Relaxed structures from a DFT study of the reaction Si-OH + H2 → Si-H + H2O of one molecule with one Si-OH bond in amorphous SiO2 with one OH group to six Si (modelled as Si36O75H6)

They can include metastable forms, forms that only their symmetry keeps from distorting, and reference structures, such as a clean host or a free molecule. Many lattices were held, and may come from another functional. Learned potentials proposed many of the starting structures, and made any amorphous part.

A cell of the film after the gas was taken out (6 H, 75 O and 36 Si atoms), relaxed in r2SCAN+rVV10:
117
Lattice="11.6697 0.0801 -0.1627 0.0801 11.7104 -0.3259 -0.1618 -0.3244 12.2447" pbc="T T T"
O 9.504 11.706 -0.37
O 7.969 6.941 -0.183
O 1.963 2.795 0
Si 1.932 4.389 0.227
O 1.651 8.565 0.204
Si 1.696 1.236 0.274
O 0.123 0.976 0.358
Si 5.361 2.595 0.531
O 9.628 2.565 0.492
O 6.962 2.682 0.709
O 4.872 1.069 0.803
Si 10.296 1.088 0.78
Si 8.271 7.084 1.391
O 2.401 0.732 1.639
O 4.639 3.544 1.61
O 9.691 6.338 1.71
O 2.227 4.69 1.787
Si 1.317 8.619 1.795
O 4.333 10.628 1.9
Si 3.962 0.477 2.019
O 8.443 8.595 1.992
O 0.355 9.896 2.053
O 7.013 6.392 2.175
O 0.563 7.222 2.166
O 10.322 0.838 2.374
Si 3.667 4.491 2.49
O 4.393 5.907 2.614
Si 10.901 6.761 2.73
O 5.292 8.344 2.681
O 2.671 8.741 2.684
H 0.448 10.452 2.84
Si 4.119 9.414 2.948
Si 5.669 6.803 2.983
O 4.26 1.246 3.389
Si 8.996 8.828 3.514
O 11.247 5.452 3.595
O 10.349 7.951 3.691
Si 10.723 1.305 3.866
O 11.067 2.883 3.873
O 3.395 3.753 3.892
O 9.261 10.36 3.895
O 0.4 0.403 4.494
Si 3.82 2.32 4.498
O 4.241 9.953 4.479
Si 10.727 4.295 4.572
O 5.919 6.587 4.571
O 7.919 8.266 4.563
O 7.05 0.012 4.931
O 9.532 1.051 4.931
O 9.13 4.391 4.919
Si 8.679 11.465 4.939
O 2.569 1.747 5.333
O 5.135 2.53 5.388
Si 7.002 7.356 5.498
H 6.354 0.14 5.589
Si 1.448 0.66 5.724
O 2.241 10.969 5.797
O 11.502 4.44 5.989
Si 3.772 10.43 5.95
Si 8.333 4.722 6.301
O 7.849 6.253 6.299
O 6.298 8.336 6.539
O 8.871 11.017 6.494
O 7.113 3.718 6.571
Si 5.567 3.305 6.724
O 4.615 -0.032 6.822
O 4.614 4.606 6.886
O 0.633 1.276 6.96
O 3.936 9.242 7.042
O 9.37 4.61 7.548
Si 10.994 4.614 7.518
Si 5.183 8.405 7.693
O 11.06 10.316 7.776
Si 9.748 11.269 7.827
O 5.389 2.243 7.937
O 2.408 5.801 7.88
O 1.061 8.161 7.914
Si 3.99 5.507 8.075
O 4.703 6.941 8.143
Si 4.728 0.804 8.238
O 10.096 1.129 8.165
Si 11.57 1.775 8.167
O 11.514 5.975 8.174
O 11.516 3.362 8.378
Si 1.239 6.68 8.566
Si 0.627 9.518 8.69
O 1.899 10.52 8.701
O 3.258 0.981 8.905
O 5.887 9.109 8.951
H 8.166 5.666 9.082
O 8.953 10.977 9.195
O 5.635 0.004 9.288
O 4.226 4.611 9.387
O 7.328 5.797 9.547
O 0.725 1.14 9.594
Si 2.063 0.247 9.702
Si 5.742 10.39 9.916
O 1.498 6.896 10.155
O 0.248 9.181 10.236
O 4.387 10.107 10.726
O 7.943 1.411 10.784
Si 8.264 -0.193 10.917
O 7.026 10.628 10.875
Si 4.395 4.359 10.953
Si 7.222 5.434 11.116
Si 0.61 7.869 11.136
H 3.912 10.792 11.212
O 2.27 0.11 11.307
O 4.757 2.794 11.293
O 8.067 4.056 11.396
O 10.874 7.264 11.386
O 5.648 5.242 11.492
O 2.983 4.742 11.645
H 10.981 6.365 11.741
Si 8.065 2.543 11.95
H 11.247 4.076 11.927
O 0.306 4.632 12.043

A cell of the film with the gas or its products, at a minimum along the reaction's path (8 H, 75 O and 36 Si atoms), relaxed in r2SCAN+rVV10:
119
Lattice="11.9688 -0.2539 -0.1469 -0.2523 11.9555 0.0988 -0.1467 0.0987 11.6706" pbc="T T T"
Si 11.263 1.617 -0.046
O 1.523 4.651 0.022
O 10.823 9.986 -0.03
O 3.438 0.869 0.066
O 7.737 3.193 0.084
O 5.13 3.327 0.332
Si 8.009 4.795 0.291
O 0.875 1.617 0.38
Si -0.05 4.692 0.365
Si 4.929 9.17 0.364
O 6.573 5.502 0.548
O 4.835 10.788 0.652
Si 5.099 4.867 0.845
O 10.534 1.187 1.328
O 8.814 8.849 1.307
O 9.004 5.132 1.529
O 5.379 8.41 1.705
O 11.56 4.341 1.804
H 5.594 0.078 2.249
H 6.119 8.701 2.257
O 4.744 4.905 2.396
Si 10.124 4.59 2.541
Si 10.812 0.207 2.587
O 5.4 0.966 2.583
O 9.454 11.004 2.676
O 0.043 11.712 2.736
Si 9.061 9.442 2.795
O 2.834 0.346 2.909
O 9.503 3.261 3.235
Si 4.102 1.165 3.533
H 10.252 7.661 3.578
O 10.209 8.63 3.584
O 7.629 9.436 3.591
Si 1.358 11.447 3.626
O 3.827 2.749 3.684
O 10.492 5.636 3.749
Si 4.539 4.212 3.834
O 1.705 9.849 3.824
O 10.637 1.051 3.989
Si 10.102 2.489 4.529
O 6.003 4.102 4.501
O 3.56 5.21 4.639
O 0.999 5.66 4.905
O 1.309 0.073 5.009
O 4.343 0.525 5.022
Si 11.421 5.126 5.014
O 4.042 9.791 4.958
O 11.227 3.504 5.134
Si 2.533 9.225 5.1
Si 7.519 10.068 5.102
H 9.182 11.659 5.141
O 6.274 11.081 5.193
O 2.593 7.631 5.284
H 6.166 3.793 5.403
Si 2.466 6.022 5.469
O 8.873 10.83 5.527
Si 4.729 11.089 5.64
O 9.016 2.212 5.703
O 7.324 8.86 6.152
O 10.928 5.964 6.302
O 1.865 9.896 6.45
Si 0.968 11.265 6.521
O 11.418 10.57 6.63
O 2.626 5.549 7.024
Si 8.569 2.88 7.123
O 6.971 3.171 7.096
O 8.441 6.691 7.105
O 4.495 10.938 7.233
O 9.327 4.262 7.347
Si 9.755 5.798 7.405
Si 8.135 8.251 7.4
O 1.734 0.355 7.537
O 1.867 3.056 7.479
O 4.444 3.652 7.561
O 9.576 8.949 7.596
Si 2.946 4.208 7.887
Si 10.497 10.215 7.899
O 5.534 1.25 8.017
O 11.59 1.569 8.042
Si 5.731 2.836 8.099
Si 1.249 1.749 8.207
H 2.239 9.171 8.3
O 9.614 11.496 8.32
O 8.968 1.935 8.374
Si 5.066 11.673 8.546
H 4.781 6.731 8.675
O 7.268 8.44 8.746
Si 10.235 1.008 8.763
O 10.364 6.194 8.841
H 5.296 6.338 9.043
O 6.449 10.951 8.972
O 11.501 9.886 9.121
O 2.645 9.224 9.177
O 2.841 4.485 9.473
O 6.09 3.249 9.614
O 1.823 1.747 9.708
Si 6.917 9.632 9.784
O 4.091 11.641 9.837
O 2.039 6.836 10.167
O 10.502 0.916 10.359
Si 9.915 6.363 10.378
Si 2.223 8.402 10.496
O 8.577 5.481 10.635
O 8.223 10.076 10.633
Si 2.523 5.425 10.748
O 9.597 7.89 10.723
O 5.793 9.068 10.783
Si 0.001 10.201 10.81
O 1.029 11.412 11.025
Si 1.804 0.963 11.116
O 0.794 8.845 11.133
O 5.948 1.145 11.245
Si 6.174 2.74 11.157
O 10.965 3.282 11.238
Si 4.627 0.192 11.259
O 11.14 5.893 11.307
Si 9.288 9.251 11.516
O 3.829 5.712 11.644
O 3.345 8.688 11.616

A cell of the film with the gas or its products, at a minimum along the reaction's path (8 H, 75 O and 36 Si atoms), relaxed in r2SCAN+rVV10:
119
Lattice="11.9688 -0.2539 -0.1469 -0.2523 11.9555 0.0988 -0.1467 0.0987 11.6706" pbc="T T T"
Si 11.339 1.614 -0.056
O 10.895 9.97 0.025
O 3.502 0.826 0.062
O 7.801 3.16 0.086
O 3.651 8.545 0.098
O 5.194 3.299 0.317
Si 8.075 4.764 0.293
O 0.956 1.629 0.36
Si 0.019 4.687 0.354
Si 5.086 9.179 0.464
O 6.642 5.468 0.563
O 4.933 10.797 0.729
Si 5.17 4.832 0.856
O 10.62 1.179 1.32
O 8.881 8.826 1.335
O 9.081 5.107 1.516
O 11.64 4.334 1.793
O 5.606 8.445 1.785
H 5.658 0.085 2.262
O 4.814 4.865 2.404
H 6.299 8.781 2.374
Si 10.202 4.576 2.531
Si 10.909 0.198 2.576
O 5.498 0.965 2.635
O 9.557 10.989 2.672
O 0.147 11.717 2.712
Si 9.154 9.433 2.814
O 2.923 0.383 2.951
O 9.587 3.243 3.221
Si 4.203 1.165 3.59
H 10.345 7.649 3.597
O 10.3 8.619 3.597
O 7.724 9.453 3.619
Si 1.446 11.463 3.632
O 10.558 5.631 3.728
O 3.935 2.744 3.764
O 1.844 9.878 3.802
Si 4.584 4.236 3.868
O 10.728 1.039 3.979
Si 10.196 2.479 4.515
O 6.032 4.212 4.579
O 3.53 5.213 4.591
O 4.219 9.79 4.913
O 1.331 0.069 5.009
Si 11.451 5.129 5.022
O 1.014 5.752 4.984
O 4.442 0.506 5.073
O 11.324 3.495 5.106
Si 2.693 9.252 5.065
Si 7.643 10.082 5.136
H 9.339 11.636 5.149
O 2.74 7.66 5.226
O 6.418 11.119 5.249
H 6.197 3.8 5.438
Si 2.512 6.076 5.476
O 9.02 10.813 5.543
O 9.111 2.214 5.69
Si 4.862 11.074 5.662
O 7.427 8.867 6.172
O 10.819 5.871 6.292
O 2.094 9.973 6.409
Si 1.104 11.256 6.524
O 11.599 10.473 6.707
O 2.746 5.578 7.014
Si 8.618 2.79 7.131
O 7.007 2.998 7.073
O 8.407 6.654 7.193
O 4.636 10.875 7.257
Si 9.712 5.736 7.445
Si 8.2 8.24 7.435
O 1.86 0.378 7.52
O 1.942 3.087 7.481
O 9.275 4.201 7.476
O 0.733 7.819 7.47
O 4.528 3.675 7.571
O 9.672 8.872 7.611
H 1.457 8.368 7.802
Si 3.029 4.239 7.875
Si 10.661 10.081 7.945
O 11.689 1.54 8.042
O 5.434 1.235 8.111
Si 5.77 2.799 8.11
Si 1.351 1.76 8.194
H 0.453 7.271 8.216
O 9.048 1.793 8.327
O 9.803 11.385 8.369
Si 5.121 11.635 8.587
Si 10.348 0.929 8.753
O 10.408 6.168 8.843
O 7.328 8.487 8.77
O 6.546 11.007 9.032
O 11.6 9.698 9.207
O 2.914 4.546 9.458
H 2.616 9.216 9.456
O 6.193 3.236 9.604
O 1.938 1.762 9.694
Si 7.008 9.671 9.822
O 4.147 11.485 9.884
O 2.136 6.894 10.239
O 10.588 0.901 10.356
Si 9.965 6.349 10.385
O 8.633 5.461 10.637
O 9.654 7.876 10.744
Si 2.34 8.437 10.676
O 8.317 10.09 10.672
Si 2.601 5.444 10.759
O 5.885 9.105 10.826
Si 0.08 10.171 10.884
O 1.067 11.432 10.971
Si 1.876 0.968 11.096
Si 6.241 2.715 11.144
O 5.994 1.121 11.204
O 11.032 3.278 11.228
Si 4.693 0.145 11.275
O 11.209 5.889 11.295
O 0.933 8.888 11.35
Si 9.361 9.236 11.55
O 1.444 4.754 11.675
O 3.909 5.695 11.659

A cell of the film after the reaction, with the volatile product taken out (6 H, 74 O and 36 Si atoms), relaxed in r2SCAN+rVV10:
116
Lattice="11.9688 -0.2539 -0.1469 -0.2523 11.9555 0.0988 -0.1467 0.0987 11.6706" pbc="T T T"
Si 11.351 1.614 -0.034
O 1.605 4.663 0.032
O 10.887 9.985 0.001
O 3.514 0.817 0.074
O 7.812 3.167 0.105
O 3.613 8.571 0.054
O 5.203 3.303 0.335
Si 8.087 4.77 0.314
O 0.965 1.614 0.376
Si 0.032 4.692 0.379
Si 5.061 9.163 0.422
O 6.653 5.474 0.575
O 4.954 10.782 0.705
Si 5.178 4.841 0.86
O 10.629 1.183 1.342
O 8.887 8.833 1.329
O 9.083 5.111 1.549
O 5.575 8.406 1.737
O 11.643 4.336 1.817
H 5.659 0.068 2.263
H 6.285 8.73 2.311
O 4.815 4.874 2.408
Si 10.909 0.195 2.594
O 5.492 0.951 2.624
Si 10.207 4.574 2.559
O 9.553 10.99 2.682
O 0.142 11.707 2.734
Si 9.152 9.432 2.811
O 2.918 0.369 2.945
O 9.593 3.239 3.246
Si 4.199 1.155 3.579
H 10.337 7.645 3.592
O 10.298 8.614 3.596
O 7.72 9.438 3.609
Si 1.446 11.451 3.646
O 3.943 2.739 3.755
O 10.571 5.617 3.769
O 1.825 9.861 3.819
Si 4.631 4.213 3.863
O 10.731 1.033 3.999
Si 10.193 2.468 4.539
O 6.1 4.144 4.527
O 3.636 5.21 4.647
O 1.072 5.657 4.934
O 1.358 0.065 5.025
Si 11.497 5.107 5.036
O 4.171 9.761 4.957
O 4.43 0.494 5.06
O 11.314 3.483 5.15
Si 2.646 9.227 5.099
Si 7.621 10.065 5.124
O 6.383 11.084 5.232
H 9.298 11.64 5.157
O 2.676 7.63 5.262
H 6.27 3.787 5.41
Si 2.545 6.029 5.475
O 8.985 10.812 5.544
O 9.102 2.188 5.707
Si 4.832 11.059 5.663
O 7.416 8.848 6.162
O 10.983 5.926 6.326
O 2.007 9.919 6.435
Si 1.079 11.246 6.538
O 11.546 10.513 6.686
O 2.716 5.562 7.03
Si 8.643 2.833 7.132
O 7.037 3.082 7.099
O 8.498 6.668 7.13
O 4.603 10.897 7.258
O 9.365 4.232 7.377
Si 9.808 5.766 7.427
Si 8.214 8.233 7.415
O 1.838 0.355 7.545
O 1.957 3.063 7.488
O 4.533 3.674 7.584
O 9.659 8.915 7.613
Si 3.029 4.224 7.894
Si 10.615 10.152 7.939
O 5.519 1.242 8.084
O 11.693 1.555 8.067
Si 5.795 2.819 8.119
Si 1.353 1.748 8.213
O 9.061 1.877 8.367
O 9.754 11.447 8.365
Si 5.14 11.647 8.574
Si 10.34 0.976 8.777
O 7.334 8.44 8.754
O 10.422 6.168 8.86
O 6.547 10.967 8.996
O 11.583 9.762 9.173
H 2.594 9.203 9.392
O 2.916 4.524 9.476
O 6.192 3.243 9.623
O 1.947 1.754 9.71
Si 7 9.633 9.796
O 4.167 11.527 9.871
O 2.144 6.879 10.219
O 10.584 0.912 10.377
Si 9.984 6.348 10.397
Si 2.317 8.434 10.613
O 8.651 5.462 10.66
O 9.668 7.877 10.744
O 8.299 10.064 10.656
Si 2.606 5.444 10.766
O 5.862 9.074 10.787
Si 0.072 10.179 10.857
O 1.079 11.422 10.978
Si 1.887 0.956 11.11
O 6.011 1.126 11.221
Si 6.252 2.721 11.162
Si 4.71 0.15 11.275
O 11.053 3.279 11.25
O 11.217 5.891 11.322
O 0.9 8.871 11.284
Si 9.361 9.237 11.539
O 3.921 5.7 11.658

A cell of the film with the gas or its products, at a minimum along the reaction's path (8 H, 75 O and 36 Si atoms), relaxed in r2SCAN+rVV10:
119
Lattice="12.1212 -0.1404 -0.359 -0.1419 11.7578 -0.3131 -0.3611 -0.3112 11.8695" pbc="T T T"
O 9.352 9.864 -0.264
O 7.922 0.93 -0.157
Si 1.901 0.583 0.152
O 10.479 1.458 0.152
Si 7.583 4.328 0.152
O 7.903 5.865 0.502
O 8.773 3.344 0.622
Si 9.004 1.737 0.726
O 1.749 2.089 0.713
Si 2.183 3.635 0.677
O 6.232 3.793 0.829
O 2.484 11.314 0.87
O 3.466 7.648 1.136
Si 9.787 9.366 1.205
O 3.675 3.655 1.262
O 11.397 9.345 1.329
O 9.37 7.825 1.417
O 1.243 4.628 1.548
Si 8.114 6.881 1.754
Si 5.063 4.164 1.857
O 5.027 5.756 2.044
O 6.859 7.88 1.959
O 0.425 7.105 2.197
O 8.936 1.244 2.254
O 9.123 10.363 2.285
Si 2.108 10.946 2.416
Si 3.958 6.891 2.473
Si 1.182 5.765 2.703
Si 0.213 8.634 2.693
O 1.629 9.417 2.676
O 5.799 10.187 2.802
O 1.046 0.199 3.097
O 8.349 6.049 3.126
O 5.408 3.437 3.231
H 9.101 5.456 3.239
O 2.682 6.184 3.176
Si 6.142 8.651 3.187
Si 9.312 0.067 3.312
O 3.38 11.154 3.356
O 4.72 7.906 3.469
O 11.625 8.467 3.795
Si 4.929 11.162 3.765
O 10.813 0.293 3.877
O 5.652 0.915 3.861
O 0.322 2.546 4.034
O 0.355 5.174 3.952
Si 0.213 0.95 4.24
O 3.329 2.246 4.254
Si 4.949 2.326 4.277
H 7.459 0.611 4.403
O 7.112 8.669 4.462
O 8.285 0.12 4.553
H 6.538 5.696 4.598
Si 0.209 3.896 4.916
H 2.889 1.846 5.017
H 5.886 5.744 4.955
O 10.837 3.752 5.209
Si 11.139 8.705 5.314
O 4.989 10.741 5.322
O 9.559 9.086 5.393
O 0.901 0.603 5.672
O 5.519 2.74 5.72
Si 8.028 8.695 5.768
H 5.829 10.6 5.785
O 1.342 3.99 6.068
O 11.388 7.357 6.173
O -0.077 10.02 6.305
O 7.963 7.227 6.422
Si 10.371 4.041 6.732
Si 0.409 11.501 6.687
O 8.932 4.774 6.768
O 7.351 9.761 6.822
O 4.736 5.043 6.945
Si 4.872 3.433 7.016
O 3.367 2.82 7.219
H 5.457 5.572 7.322
O 11.51 5.021 7.375
O 11.471 0.312 7.466
Si 1.933 3.537 7.504
Si 8.466 6.159 7.507
O 10.36 2.691 7.613
Si 11.307 6.607 7.606
O 1.896 -0.233 7.901
Si 11.556 1.762 8.183
O 0.884 2.52 8.192
O 5.867 3.013 8.216
O 9.806 6.751 8.226
Si 7.185 9.824 8.442
O 7.218 5.903 8.494
O 2.228 4.719 8.576
O 3.58 10.25 8.925
O 0.293 7.3 8.982
O 5.867 9.026 8.97
Si 2.124 10.914 9.032
O 7.021 11.369 8.956
O 8.495 9.096 9.065
H 7.261 5.229 9.198
O 0.972 9.821 9.323
O 9.899 11.122 9.712
O 11.403 1.596 9.78
Si 5.624 3.063 9.798
Si 4.689 9.623 9.921
Si 0.36 8.522 10.041
O 4.262 3.862 10.113
Si 2.842 4.65 10.07
O 10.962 8.689 10.126
Si 9.618 9.58 10.117
O 5.576 1.542 10.329
O 6.92 3.871 10.419
O 2.277 0.235 10.57
Si 6.456 0.219 10.619
O 3.066 6.132 10.641
Si 10.919 0.457 10.816
O 5.334 10.802 10.847
O 3.996 8.532 10.863
O 1.805 3.85 11.02
O 1.361 8.085 11.235
Si 2.875 7.521 11.43
O 0.021 -0.238 11.814

A cell of the film with the gas or its products, at a minimum along the reaction's path (8 H, 75 O and 36 Si atoms), relaxed in r2SCAN+rVV10:
119
Lattice="12.1212 -0.1404 -0.359 -0.1419 11.7578 -0.3131 -0.3611 -0.3112 11.8695" pbc="T T T"
O 7.913 0.875 -0.15
O 9.187 9.517 -0.209
Si 1.863 0.602 0.183
Si 7.536 4.354 0.224
O 10.448 1.397 0.33
O 8.724 3.318 0.539
O 7.825 5.881 0.629
O 1.715 2.106 0.746
Si 8.933 1.734 0.765
Si 2.158 3.648 0.78
O 2.448 11.352 0.919
O 6.23 3.763 0.965
O 3.408 7.687 1.143
Si 9.662 9.25 1.312
O 11.282 9.249 1.343
O 3.659 3.644 1.352
O 1.223 4.599 1.696
O 9.27 7.765 1.825
O 6.752 8.054 1.827
Si 5.036 4.205 1.936
Si 7.908 6.879 1.913
O 5.002 5.81 2.012
O 8.764 1.29 2.305
O 0.359 7.06 2.325
O 9.047 10.407 2.253
Si 2.026 10.961 2.445
Si 3.94 6.944 2.469
O 9.903 5.126 2.551
H 10.549 5.847 2.559
O 1.559 9.418 2.637
Si 0.154 8.625 2.719
Si 1.196 5.757 2.823
O 5.694 10.29 2.779
O 0.937 0.181 3.132
Si 6.081 8.761 3.118
O 2.694 6.232 3.213
H 7.703 6.188 3.185
Si 9.195 0.09 3.314
O 5.327 3.606 3.392
O 3.264 11.178 3.434
H 9.895 4.777 3.455
O 4.7 7.962 3.461
O 5.506 1.01 3.77
O 11.604 8.537 3.832
Si 4.836 11.254 3.758
O 10.692 0.335 3.88
O 0.258 2.543 4.078
O 0.465 5.183 4.136
Si 0.104 0.947 4.267
O 3.219 2.357 4.283
Si 4.843 2.392 4.315
H 7.392 0.663 4.447
O 7.082 8.735 4.383
O 8.167 0.091 4.562
H 2.769 1.898 5.006
Si 0.186 3.864 5.004
O 10.781 3.779 5.235
Si 11.079 8.707 5.341
O 4.975 10.871 5.319
O 9.498 9.073 5.395
O 0.759 0.584 5.711
Si 7.955 8.691 5.725
H 5.833 10.733 5.746
O 5.409 2.614 5.803
O 11.335 7.323 6.137
O 1.25 3.846 6.213
O 7.873 7.182 6.305
O -0.169 10.003 6.402
Si 0.306 11.497 6.743
Si 10.308 4.042 6.769
O 8.861 4.76 6.786
O 4.589 4.996 6.761
O 7.29 9.72 6.818
Si 4.775 3.413 7.048
H 5.247 5.603 7.129
O 3.305 2.762 7.365
O 11.432 5.027 7.422
O 11.377 0.299 7.543
Si 8.381 6.176 7.459
O 10.31 2.689 7.641
Si 11.234 6.621 7.594
Si 1.861 3.459 7.653
O 1.808 -0.216 7.931
O 9.717 6.802 8.16
Si 11.452 1.737 8.283
O 5.811 3.17 8.258
O 0.814 2.476 8.397
Si 7.13 9.809 8.439
O 7.134 5.973 8.454
O 2.161 4.691 8.666
O 3.509 10.27 8.917
O 6.99 11.363 8.936
O 0.217 7.335 8.959
O 5.794 9.04 8.967
O 8.426 9.07 9.074
Si 2.055 10.931 9.057
H 7.167 5.342 9.195
O 0.902 9.842 9.372
Si 5.582 3.127 9.843
O 11.193 1.545 9.861
Si 4.625 9.658 9.914
O 9.754 11.039 9.955
Si 0.29 8.524 10.054
O 4.177 3.826 10.208
Si 2.791 4.665 10.154
O 10.894 8.651 10.162
Si 9.501 9.463 10.214
O 5.622 1.588 10.312
O 6.814 3.991 10.496
O 2.233 0.249 10.598
Si 6.445 0.231 10.604
O 3.07 6.165 10.648
O 5.276 10.847 10.818
Si 10.822 0.404 10.946
O 3.922 8.59 10.875
O 1.749 3.938 11.152
O 1.297 8.06 11.232
Si 2.829 7.549 11.434
O -0.007 -0.243 11.854

A cell of the film after the reaction, with the volatile product taken out (6 H, 74 O and 36 Si atoms), relaxed in r2SCAN+rVV10:
116
Lattice="12.1212 -0.1404 -0.359 -0.1419 11.7578 -0.3131 -0.3611 -0.3112 11.8695" pbc="T T T"
O 7.874 0.965 -0.168
O 9.214 9.686 -0.204
O 0.343 0.076 0.028
Si 1.857 0.61 0.205
Si 7.526 4.354 0.212
O 10.428 1.442 0.276
O 8.723 3.361 0.636
O 7.839 5.887 0.588
O 1.701 2.122 0.747
Si 8.927 1.756 0.765
Si 2.135 3.667 0.756
O 6.192 3.799 0.917
O 2.458 11.372 0.94
O 3.401 7.679 1.178
O 3.63 3.67 1.346
Si 9.688 9.317 1.294
O 11.303 9.317 1.357
O 1.187 4.629 1.647
O 9.287 7.8 1.683
Si 5.015 4.202 1.928
Si 7.96 6.899 1.857
O 6.74 7.979 1.907
O 4.982 5.8 2.072
O 8.783 1.264 2.291
O 0.374 7.11 2.266
O 9.049 10.395 2.307
Si 3.9 6.924 2.513
Si 2.038 10.979 2.468
Si 0.153 8.648 2.723
O 1.561 9.444 2.671
Si 1.131 5.778 2.789
O 5.7 10.242 2.815
O 0.962 0.216 3.148
H 8.034 6.106 3.093
O 2.639 6.208 3.228
Si 6.062 8.713 3.181
Si 9.213 0.095 3.336
O 5.353 3.548 3.347
O 4.667 7.936 3.512
O 3.283 11.175 3.452
O 5.542 0.973 3.795
O 11.594 8.528 3.834
Si 4.852 11.225 3.785
O 10.714 0.349 3.887
O 0.259 2.575 4.078
O 0.329 5.201 4.06
Si 0.121 0.98 4.278
O 3.245 2.325 4.267
Si 4.867 2.363 4.304
O 7.075 8.69 4.43
H 7.401 0.669 4.463
O 8.19 0.118 4.587
H 2.789 1.901 5.007
Si 0.149 3.905 4.992
O 10.785 3.733 5.297
Si 11.09 8.721 5.349
O 4.983 10.844 5.348
O 9.5 9.06 5.421
O 0.786 0.629 5.72
O 5.432 2.629 5.785
Si 7.96 8.684 5.766
H 5.84 10.702 5.779
O 1.276 3.962 6.155
O 11.38 7.364 6.179
O 7.866 7.189 6.371
O -0.171 10.049 6.373
O 4.623 5.035 6.69
Si 0.32 11.53 6.742
Si 10.312 4.052 6.811
O 8.867 4.774 6.841
O 7.288 9.733 6.836
Si 4.789 3.456 7.007
H 5.268 5.65 7.064
O 3.309 2.826 7.31
O 11.445 5.048 7.436
O 11.394 0.341 7.54
Si 8.399 6.189 7.518
Si 1.87 3.536 7.594
Si 11.258 6.641 7.622
O 10.301 2.722 7.723
O 1.818 -0.204 7.941
O 5.807 3.219 8.234
O 9.742 6.83 8.188
Si 11.487 1.777 8.284
O 0.824 2.537 8.317
O 7.172 5.992 8.537
Si 7.125 9.829 8.457
O 2.18 4.739 8.642
O 6.98 11.385 8.943
O 0.23 7.334 9.013
O 5.793 9.059 8.994
O 3.483 10.244 8.957
O 8.427 9.103 9.093
Si 2.039 10.935 9.071
H 7.203 5.323 9.243
O 0.864 9.865 9.366
Si 5.574 3.145 9.816
O 11.311 1.571 9.873
Si 4.621 9.664 9.947
O 9.8 11.092 9.88
Si 2.789 4.694 10.139
Si 0.288 8.548 10.082
O 4.197 3.89 10.195
O 10.889 8.675 10.188
Si 9.521 9.531 10.201
O 5.564 1.598 10.262
O 6.851 3.941 10.481
O 2.217 0.249 10.615
Si 6.415 0.265 10.593
O 3.032 6.189 10.668
O 5.265 10.875 10.829
Si 10.852 0.437 10.928
O 3.954 8.59 10.931
O 1.754 3.926 11.114
O 1.313 8.127 11.261
Si 2.828 7.57 11.471

A cell of the film after the gas was taken out (6 H, 75 O and 36 Si atoms), relaxed in r2SCAN+rVV10:
117
Lattice="12.1212 -0.1404 -0.359 -0.1419 11.7578 -0.3131 -0.3611 -0.3112 11.8695" pbc="T T T"
O 7.929 0.96 -0.202
O 9.298 9.706 -0.244
Si 1.919 0.585 0.155
O 10.491 1.427 0.211
Si 7.601 4.331 0.17
O 7.925 5.865 0.529
O 8.798 3.345 0.619
Si 8.998 1.736 0.724
O 1.762 2.095 0.698
Si 2.214 3.636 0.709
O 6.263 3.779 0.867
O 2.513 11.339 0.887
O 3.472 7.664 1.145
Si 9.768 9.302 1.245
O 3.705 3.619 1.305
O 11.382 9.305 1.318
O 1.268 4.606 1.596
O 9.375 7.775 1.591
Si 8.065 6.863 1.806
Si 5.088 4.169 1.885
O 6.835 7.912 1.911
O 5.031 5.764 2.017
O 8.874 1.233 2.248
O 0.442 7.088 2.211
O 9.123 10.36 2.278
Si 2.105 10.954 2.421
Si 3.969 6.894 2.475
O 1.629 9.42 2.643
Si 1.202 5.756 2.735
Si 0.223 8.623 2.682
O 5.769 10.189 2.766
O 1.034 0.198 3.101
O 8.119 6.016 3.186
O 2.702 6.188 3.19
Si 6.139 8.666 3.162
Si 9.29 0.064 3.3
O 5.43 3.505 3.298
H 8.822 5.39 3.391
O 3.359 11.152 3.392
O 4.741 7.891 3.483
Si 4.927 11.182 3.733
O 5.629 0.929 3.753
O 11.653 8.483 3.79
O 10.789 0.317 3.855
O 0.32 2.552 4.045
O 0.387 5.178 3.999
Si 0.195 0.954 4.238
O 3.327 2.28 4.226
Si 4.95 2.322 4.259
H 7.455 0.622 4.4
O 7.131 8.696 4.422
O 8.264 0.103 4.545
Si 0.217 3.891 4.945
H 2.877 1.841 4.962
O 10.842 3.751 5.236
Si 11.16 8.688 5.308
O 5.045 10.801 5.297
O 9.572 9.024 5.393
O 0.87 0.602 5.674
O 5.512 2.595 5.74
Si 8.028 8.662 5.743
H 5.898 10.656 5.732
O 1.339 3.954 6.111
O 11.461 7.335 6.144
O -0.095 10.021 6.318
O 7.92 7.177 6.365
O 4.688 5.007 6.623
Si 0.398 11.5 6.693
Si 10.38 4.037 6.763
O 8.938 4.762 6.799
O 7.367 9.723 6.81
Si 4.864 3.433 6.953
H 5.341 5.633 6.965
O 3.38 2.808 7.256
O 11.516 5.021 7.403
O 11.473 0.313 7.489
Si 1.944 3.519 7.545
Si 8.469 6.17 7.495
O 10.376 2.691 7.647
Si 11.333 6.615 7.589
O 1.752 11.522 7.58
Si 11.562 1.753 8.223
O 5.876 3.206 8.187
O 9.819 6.809 8.154
O 0.898 2.515 8.262
Si 7.197 9.809 8.427
O 7.256 5.959 8.526
O 2.257 4.718 8.598
O 3.558 10.221 8.914
O 7.052 11.364 8.916
O 0.305 7.305 8.983
O 5.865 9.038 8.963
Si 2.113 10.908 9.026
O 8.495 9.075 9.064
H 7.294 5.282 9.224
O 0.94 9.836 9.32
O 11.377 1.559 9.813
Si 5.649 3.127 9.769
O 9.873 11.077 9.809
Si 4.691 9.644 9.912
Si 0.361 8.525 10.045
Si 2.866 4.676 10.096
O 10.961 8.659 10.146
O 5.625 1.577 10.21
O 4.281 3.884 10.154
Si 9.597 9.52 10.155
O 6.937 3.902 10.438
O 2.284 0.225 10.568
Si 6.477 0.25 10.556
O 3.094 6.172 10.632
O 5.329 10.858 10.794
Si 10.917 0.423 10.865
O 4.02 8.572 10.894
O 1.836 3.897 11.068
O 1.381 8.11 11.23
Si 2.896 7.551 11.438
O 0.043 -0.254 11.838
